Relaxed surfaces of MoSe2WS2 (P-6m2)

Miller indices refer to the conventional cell with roughly a = 3.2 Å, c = 12.6 Å. A slab's termination, or an adsorbate's site, needn't be the most stable one. Unless it was free, the lattice is the bulk crystal's, which may come from another functional.

A (0001) slab (1 Mo, 2 S, 2 Se and 1 W atoms), relaxed in r2SCAN+rVV10 with the first 2 atoms held:
6
Lattice="3.2323 0 0 -1.6162 2.7993 0 0 0 24.3721" pbc="T T F"
S 0 1.866 10.455
Se 1.616 0.933 13.637
S 0 1.866 7.371
W 1.616 0.933 8.912
Mo 0 1.866 15.32
Se 1.616 0.933 17.002

A (11-28) slab (20 Mo, 40 S, 40 Se and 20 W atoms), relaxed in r2SCAN+rVV10:
120
Lattice="11.1971 0 0 0 18.2034 0 0 0 26.2317" pbc="T T F"
Se 3.948 0.838 6.728
Se 9.522 0.499 7.082
Se 0.924 15.924 7.187
Se 6.504 16.71 7.343
S 4.624 6.696 7.448
S 7.297 9.285 7.369
S 10.502 6.832 7.6
Mo 2.077 17.995 7.67
S 1.625 9.88 7.757
W 3.52 8.655 7.931
Se 3.7 14.786 8.339
Se 9.312 14.844 8.345
Mo 10.287 17.142 8.497
Mo 4.187 17.161 8.488
S 7.513 5.801 8.617
S 1.949 5.627 8.727
W 6.309 7.913 8.655
W 1.035 7.832 8.791
Se 6.489 0.113 9.033
Se 0.902 13.586 9.611
Se 6.533 13.677 9.556
Mo 7.504 15.988 9.628
Se 0.925 0.189 9.749
Mo 1.83 15.916 9.672
S 4.711 4.536 9.816
S 10.281 4.556 9.785
W 9.421 6.81 9.785
S 10.375 8.973 9.821
W 3.76 6.737 9.886
S 4.639 9.059 9.896
Mo 4.655 14.849 10.732
S 7.496 7.92 10.788
Se 3.74 12.48 10.755
Se 9.31 12.467 10.76
Mo 10.246 14.821 10.757
Se 9.316 17.232 10.792
S 1.902 3.396 10.907
S 7.486 3.429 10.879
W 0.946 5.597 10.929
W 6.551 5.653 10.888
Se 3.683 17.226 10.851
S 1.88 7.818 10.998
Se 0.922 11.282 11.932
Se 6.527 11.288 11.934
Mo 1.842 13.626 11.949
Mo 7.43 13.649 11.933
Se 6.526 16.016 11.929
S 4.711 2.284 11.996
S 10.283 2.282 12.007
W 3.762 4.492 12.026
W 9.344 4.497 12.005
S 10.275 6.705 12.019
Se 0.899 15.954 11.998
S 4.725 6.704 12.072
S 7.491 1.132 13.125
S 1.893 1.155 13.092
W 0.956 3.362 13.116
W 6.567 3.362 13.116
S 1.893 5.569 13.14
S 7.491 5.592 13.107
Se 3.736 10.115 13.136
Se 9.311 10.114 13.119
Mo 4.658 12.464 13.116
Mo 10.242 12.464 13.116
Se 3.736 14.813 13.096
Se 9.311 14.814 13.113
S 4.725 0.02 14.159
S 10.275 0.019 14.213
W 3.762 2.232 14.205
W 9.344 2.227 14.227
S 4.711 4.441 14.235
S 10.283 4.442 14.225
Se 0.899 8.973 14.233
Se 6.526 8.912 14.302
Mo 1.842 11.301 14.283
Mo 7.43 11.279 14.298
Se 0.922 13.645 14.3
Se 6.527 13.639 14.298
S 1.88 17.11 15.233
W 0.946 1.127 15.303
W 6.551 1.072 15.343
S 1.902 3.328 15.324
S 7.486 3.295 15.353
Se 3.683 7.701 15.38
Se 9.316 7.696 15.44
S 7.496 17.008 15.444
Mo 4.655 10.079 15.499
Mo 10.246 10.106 15.474
Se 3.74 12.448 15.477
Se 9.31 12.46 15.471
S 4.639 15.869 16.335
W 3.76 18.19 16.346
S 4.711 2.188 16.416
S 10.281 2.169 16.446
S 10.375 15.955 16.41
W 9.421 18.118 16.446
Se 0.925 6.535 16.483
Mo 7.504 8.939 16.604
Mo 1.83 9.012 16.559
Se 0.902 11.342 16.621
Se 6.533 11.25 16.675
Se 6.489 6.611 17.199
W 1.035 17.095 17.44
S 1.949 1.097 17.505
S 7.513 0.924 17.615
W 6.309 17.015 17.577
Mo 4.187 7.767 17.744
Mo 10.287 7.786 17.735
Se 3.7 10.142 17.893
Se 9.312 10.084 17.887
W 3.52 16.272 18.3
S 1.625 15.048 18.474
Mo 2.077 6.933 18.562
S 10.502 18.095 18.631
S 4.624 0.029 18.784
Se 6.504 8.218 18.889
S 7.297 15.642 18.863
Se 0.924 9.004 19.044
Se 9.522 6.226 19.15
Se 3.948 5.886 19.503

A (10-15) slab (6 Mo, 12 S, 12 Se and 6 W atoms), relaxed in r2SCAN+rVV10 with the first 12 atoms held:
36
Lattice="3.2323 0 0 1.6162 18.9762 0 0 0 24.9948" pbc="T T F"
Se 3.232 2.011 11.151
W 1.616 13.667 11.446
S 1.616 11.249 11.569
Se 1.616 6.348 11.742
Mo 1.616 3.835 11.762
S 3.232 15.397 11.954
Se 3.232 18.922 13.041
W 3.232 11.603 13.337
S 3.232 9.185 13.459
Se 3.232 4.283 13.633
Mo 3.232 1.771 13.652
S 1.616 13.333 13.844
Se 1.616 9.962 6.656
S 1.616 0.213 7.317
Se 3.232 6.382 7.281
S 1.616 15.303 7.769
W 1.616 17.622 7.897
Mo 1.616 8.129 8.045
Se 1.616 4.159 9.243
W 3.232 15.66 9.571
S 3.232 13.264 9.687
Mo 3.232 5.987 9.852
Se 3.232 8.58 9.881
S 1.616 17.442 10.146
Se 1.616 16.709 14.871
W 1.616 9.611 15.198
S 1.616 7.139 15.313
Se 1.616 2.148 15.551
Mo 3.232 18.596 15.561
S 3.232 11.328 15.724
W 3.232 7.632 17.012
Mo 1.616 16.529 17.228
Se 1.616 18.952 17.505
S 1.616 9.292 17.653
Se 3.232 14.792 17.755
S 3.232 6.042 18.41

A (10-13) slab (10 Mo, 20 S, 20 Se and 10 W atoms), relaxed in r2SCAN+rVV10 with the first 22 atoms held:
60
Lattice="6.4647 0 0 1.6162 15.3206 0 0 0 26.4464" pbc="T T F"
W 1.616 2.801 11.337
W 4.848 2.801 11.337
S 3.232 4.603 11.402
S 6.465 4.603 11.402
Se 3.232 8.287 11.585
Se 6.465 8.287 11.585
Mo 1.616 10.206 11.727
Mo 4.848 10.206 11.727
S 1.616 0.488 12.053
S 4.848 0.488 12.053
Se 3.232 11.102 13.43
Se 6.465 11.102 13.43
W 3.232 1.267 13.678
W 6.465 1.267 13.678
S 1.616 3.069 13.744
S 4.848 3.069 13.744
Se 1.616 6.753 13.927
Se 4.848 6.753 13.927
Mo 3.232 8.672 14.069
Mo 6.465 8.672 14.069
S 1.616 14.275 14.394
S 4.848 14.275 14.394
S 1.616 3.444 7.479
Se 4.848 12.982 7.696
S 4.848 5.205 7.797
Se 1.616 12.823 7.843
W 3.157 4.265 9.058
W 6.539 4.264 9.058
S 1.616 6.047 9.147
Se 4.849 9.798 9.181
Se 1.616 9.984 9.173
Mo 3.423 11.823 9.318
Mo 6.275 11.822 9.318
S 3.243 1.982 9.725
S 6.454 1.982 9.725
Se 1.616 12.648 10.958
Se 4.849 12.712 11.132
Se 1.617 9.497 15.814
Se 4.848 9.527 15.802
W 3.232 15.103 15.982
W 6.465 15.068 16.007
S 3.259 1.56 16.061
S 6.438 1.56 16.061
Se 3.265 5.077 16.258
Se 6.433 5.077 16.258
Mo 4.848 7.081 16.442
Mo 1.617 7.04 16.456
S 3.231 12.769 16.542
S 6.465 12.752 16.848
Se 3.226 7.924 18.247
Se 6.471 7.924 18.246
W 1.827 13.653 18.21
W 4.637 13.653 18.21
S 1.616 0.222 18.341
S 6.464 15.266 18.467
Mo 3.458 5.56 18.604
Mo 6.239 5.56 18.604
Se 1.616 4.043 19.22
S 3.233 12.599 19.776
Se 4.849 4.76 20.427
